Relaxed point defects in Pd3Pb2Te2 (Pmmn)

Each is one defect in a periodic cell, named by the atoms that it adds and removes. Nearby atoms may have rearranged, and its site needn't be the most stable one. Unless it was free, the lattice is the bulk crystal's, which may come from another functional.

One Te vacancy (Pb16Pd24Te15), relaxed in r2SCAN+rVV10:
55
Lattice="-11.9147 0 0 -5.9573 -8.604 6.4507 23.8293 17.2079 0" pbc="T T T"
Pd -2.973 4.325 0.042
Pd 5.952 4.325 0.042
Pd 2.971 8.632 0.029
Pd 11.922 8.632 0.029
Pd 8.932 12.918 0.031
Pd 11.899 12.902 0.004
Pd 14.909 12.902 0.004
Pd 17.876 12.918 0.031
Pd -8.923 0.007 0.072
Pd -5.965 0.037 0.07
Pd -2.971 0.037 0.07
Pd -0.013 0.007 0.072
Pd 0.081 4.319 0.082
Pd 2.897 4.319 0.082
Pd 5.942 8.592 0.056
Pd 8.951 8.592 0.056
Pb -7.513 2.229 1.28
Pd -4.468 2.196 1.347
Pb -1.423 2.229 1.28
Pd 7.447 10.735 1.28
Pb 4.468 10.769 1.302
Pb 10.425 10.769 1.302
Pd 1.489 2.262 1.353
Pd 13.404 10.752 1.363
Pb -1.383 6.396 1.61
Pb 4.362 6.396 1.61
Pb -7.452 -2.131 1.683
Pb -1.484 -2.131 1.683
Te 1.489 8.193 2.149
Te 19.361 13.239 2.149
Te 13.404 13.27 2.115
Te -4.468 -0.304 2.184
Te 1.489 -0.259 2.188
Te 7.447 4.706 2.151
Te 7.447 8.22 2.15
Te -1.438 3.981 4.328
Te 4.416 3.981 4.328
Te -13.417 -4.65 4.396
Te -7.433 -4.65 4.396
Te -1.485 0.389 4.38
Te 4.464 0.389 4.38
Te 10.424 8.962 4.385
Te 16.384 8.962 4.385
Pb 1.489 2.174 4.807
Pb -10.425 -6.448 4.851
Pb -4.468 -6.393 4.936
Pb 7.447 2.17 4.863
Pd -7.48 -2.138 5.169
Pd -1.456 -2.138 5.169
Pb 1.489 -2.134 5.198
Pd 4.453 6.463 5.198
Pd 10.441 6.463 5.198
Pb 13.404 6.522 5.236
Pb -4.468 -2.186 5.31
Pb 7.447 6.486 5.26

One Pd vacancy (Pb16Pd23Te16), relaxed in r2SCAN+rVV10:
55
Lattice="-11.9147 0 0 -5.9573 -8.604 6.4507 23.8293 17.2079 0" pbc="T T T"
Pd -5.957 0 0
Pd -2.968 -0.014 0.035
Pd -2.976 4.319 0.005
Pd 2.998 4.317 0.029
Pd 2.994 8.603 0.016
Pd 5.957 8.604 0
Pd 11.915 8.604 0
Pd 11.915 12.911 0.009
Pd 17.847 12.896 0.003
Pb -1.409 2.078 1.155
Pb -7.424 2.156 1.248
Pb 10.417 10.755 1.241
Pd -4.445 2.151 1.3
Pd 1.568 2.159 1.343
Pb 4.472 10.724 1.346
Pd 13.414 10.731 1.295
Pd 7.451 10.752 1.267
Pb -7.502 -2.14 1.616
Pb 10.409 6.456 1.625
Pb 10.408 15.066 1.565
Pb 4.486 6.465 1.672
Te -10.647 -0.387 1.889
Te -4.491 -0.356 2.13
Te 1.476 4.683 2.116
Te 7.459 4.657 2.127
Te 1.5 8.233 2.12
Te 7.448 8.254 2.115
Te 13.409 13.215 2.123
Te 19.348 13.256 2.108
Te -13.391 -4.652 4.343
Te -7.452 -4.611 4.327
Te -1.491 0.35 4.335
Te 4.457 0.371 4.331
Te -1.502 3.947 4.324
Te 4.481 3.921 4.334
Te 10.449 8.96 4.321
Te 16.604 8.99 4.562
Pb -4.452 2.148 4.826
Pb 1.471 2.139 4.779
Pb 13.459 10.744 4.834
Pb -4.45 -6.462 4.886
Pb 1.485 -2.12 5.104
Pd 4.389 6.445 5.108
Pb -4.459 -2.151 5.209
Pd -7.457 -2.127 5.155
Pd -1.494 -2.148 5.183
Pb 13.381 6.448 5.203
Pd 10.403 6.453 5.151
Pb 7.367 6.526 5.295
Pd -11.889 -4.292 6.447
Pd -5.957 -4.307 6.442
Pd 2.963 0.001 6.435
Pd 2.959 4.286 6.422
Pd 8.933 4.285 6.446
Pd 8.925 8.618 6.415
